Relaxed structures: Cs4BeP2

In Cs4BeP2, a fraction x of the P atoms was replaced by As. Every composition used one cell of 7 atoms with 2 of these sites, and the atoms and the lattice relaxed.

Cs4BeP2 (R-3m), relaxed in HSE06 (our DFT code):
{"group": "R-3m", "cell": {"a": 6.11, "c": 26.575}, "sites": [["Be", "3a", 0, 0, 0], ["Cs", "6c", 0, 0, 0.2088], ["Cs", "6c", 0, 0, 0.3709], ["P", "6c", 0, 0, 0.0749]]}

Cs4BeP2 (R-3m), relaxed in PBEsol (VASP):
{"group": "R-3m", "cell": {"a": 5.986, "c": 26.221}, "sites": [["Be", "3a", 0, 0, 0], ["Cs", "6c", 0, 0, 0.2092], ["Cs", "6c", 0, 0, 0.3702], ["P", "6c", 0, 0, 0.076]]}

Cs4BeP2 (R-3m), relaxed in LDA (our DFT code):
{"group": "R-3m", "cell": {"a": 5.863, "c": 25.727}, "sites": [["Be", "3a", 0, 0, 0], ["Cs", "6c", 0, 0, 0.2096], ["Cs", "6c", 0, 0, 0.3691], ["P", "6c", 0, 0, 0.0765]]}

Cs4BeP2 (R-3m), relaxed in vdW-DF3-opt1 (Quantum ESPRESSO):
{"group": "R-3m", "cell": {"a": 5.965, "c": 26.086}, "sites": [["Be", "3a", 0, 0, 0], ["Cs", "6c", 0, 0, 0.2095], ["Cs", "6c", 0, 0, 0.3698], ["P", "6c", 0, 0, 0.0762]]}

Cs4BeP2 (R-3m), relaxed in MS2 (GPAW):
{"group": "R-3m", "cell": {"a": 6.085, "c": 26.544}, "sites": [["Be", "3a", 0, 0, 0], ["Cs", "6c", 0, 0, 0.2087], ["Cs", "6c", 0, 0, 0.37], ["P", "6c", 0, 0, 0.075]]}

Cs4BeP2 (R-3m), relaxed in PBE0+SOC (our DFT code):
{"group": "R-3m", "cell": {"a": 6.103, "c": 26.56}, "sites": [["Be", "3a", 0, 0, 0], ["Cs", "6c", 0, 0, 0.2088], ["Cs", "6c", 0, 0, 0.3708], ["P", "6c", 0, 0, 0.0749]]}

Cs4BeAsP (R3m), relaxed in PBEsol (VASP):
{"group": "R3m", "cell": {"a": 6.039, "c": 26.628}, "sites": [["As", "3a", 0, 0, 0.9234], ["Be", "3a", 0, 0, 0.0017], ["Cs", "3a", 0, 0, 0.2077], ["Cs", "3a", 0, 0, 0.3701], ["Cs", "3a", 0, 0, 0.6312], ["Cs", "3a", 0, 0, 0.7896], ["P", "3a", 0, 0, 0.0763]]}

Cs4BeAsP (R3m), relaxed in r2SCAN (our DFT code):
{"group": "R3m", "cell": {"a": 6.161, "c": 26.937}, "sites": [["As", "3a", 0, 0, 0.9244], ["Be", "3a", 0, 0, 0.0016], ["Cs", "3a", 0, 0, 0.2076], ["Cs", "3a", 0, 0, 0.3698], ["Cs", "3a", 0, 0, 0.6315], ["Cs", "3a", 0, 0, 0.7899], ["P", "3a", 0, 0, 0.0752]]}

Cs4BeAsP (R3m), relaxed in LDA (our DFT code):
{"group": "R3m", "cell": {"a": 5.911, "c": 26.111}, "sites": [["As", "3a", 0, 0, 0.0773], ["Be", "3a", 0, 0, 0.9985], ["Cs", "3a", 0, 0, 0.2107], ["Cs", "3a", 0, 0, 0.3673], ["Cs", "3a", 0, 0, 0.6308], ["Cs", "3a", 0, 0, 0.7921], ["P", "3a", 0, 0, 0.9234]]}

Cs4BeAsP (R3m), relaxed in vdW-DF3-opt1 (Quantum ESPRESSO):
{"group": "R3m", "cell": {"a": 6.017, "c": 26.489}, "sites": [["As", "3a", 0, 0, 0.923], ["Be", "3a", 0, 0, 0.0016], ["Cs", "3a", 0, 0, 0.2079], ["Cs", "3a", 0, 0, 0.3698], ["Cs", "3a", 0, 0, 0.6319], ["Cs", "3a", 0, 0, 0.7893], ["P", "3a", 0, 0, 0.0765]]}

Cs4BeAsP (R3m), relaxed in MS2 (GPAW):
{"group": "R3m", "cell": {"a": 6.14, "c": 26.944}, "sites": [["As", "3a", 0, 0, 0.9243], ["Be", "3a", 0, 0, 0.0018], ["Cs", "3a", 0, 0, 0.2073], ["Cs", "3a", 0, 0, 0.3699], ["Cs", "3a", 0, 0, 0.631], ["Cs", "3a", 0, 0, 0.7903], ["P", "3a", 0, 0, 0.0754]]}

Cs4BeAsP (R3m), relaxed in PBE0+SOC (our DFT code):
{"group": "R3m", "cell": {"a": 6.161, "c": 26.96}, "sites": [["As", "3a", 0, 0, 0.0755], ["Be", "3a", 0, 0, 0.9981], ["Cs", "3a", 0, 0, 0.2099], ["Cs", "3a", 0, 0, 0.3698], ["Cs", "3a", 0, 0, 0.6294], ["Cs", "3a", 0, 0, 0.7926], ["P", "3a", 0, 0, 0.9246]]}

Cs4BeAs2 (R-3m), relaxed in HSE06 (our DFT code):
{"group": "R-3m", "cell": {"a": 6.223, "c": 27.369}, "sites": [["As", "6c", 0, 0, 0.076], ["Be", "3a", 0, 0, 0], ["Cs", "6c", 0, 0, 0.2086], ["Cs", "6c", 0, 0, 0.3697]]}

Cs4BeAs2 (R-3m), relaxed in PBEsol (VASP):
{"group": "R-3m", "cell": {"a": 6.093, "c": 27.021}, "sites": [["As", "6c", 0, 0, 0.077], ["Be", "3a", 0, 0, 0], ["Cs", "6c", 0, 0, 0.2089], ["Cs", "6c", 0, 0, 0.3688]]}

Cs4BeAs2 (R-3m), relaxed in LDA (our DFT code):
{"group": "R-3m", "cell": {"a": 5.96, "c": 26.479}, "sites": [["As", "6c", 0, 0, 0.0774], ["Be", "3a", 0, 0, 0], ["Cs", "6c", 0, 0, 0.2091], ["Cs", "6c", 0, 0, 0.3674]]}

Cs4BeAs2 (R-3m), relaxed in vdW-DF3-opt1 (Quantum ESPRESSO):
{"group": "R-3m", "cell": {"a": 6.068, "c": 26.881}, "sites": [["As", "6c", 0, 0, 0.0773], ["Be", "3a", 0, 0, 0], ["Cs", "6c", 0, 0, 0.2092], ["Cs", "6c", 0, 0, 0.3682]]}

Cs4BeAs2 (R-3m), relaxed in MS2 (GPAW):
{"group": "R-3m", "cell": {"a": 6.194, "c": 27.349}, "sites": [["As", "6c", 0, 0, 0.0761], ["Be", "3a", 0, 0, 0], ["Cs", "6c", 0, 0, 0.2083], ["Cs", "6c", 0, 0, 0.3688]]}

Cs4BeAs2 (R-3m), relaxed in PBE0+SOC (our DFT code):
{"group": "R-3m", "cell": {"a": 6.217, "c": 27.356}, "sites": [["As", "6c", 0, 0, 0.076], ["Be", "3a", 0, 0, 0], ["Cs", "6c", 0, 0, 0.2086], ["Cs", "6c", 0, 0, 0.3696]]}
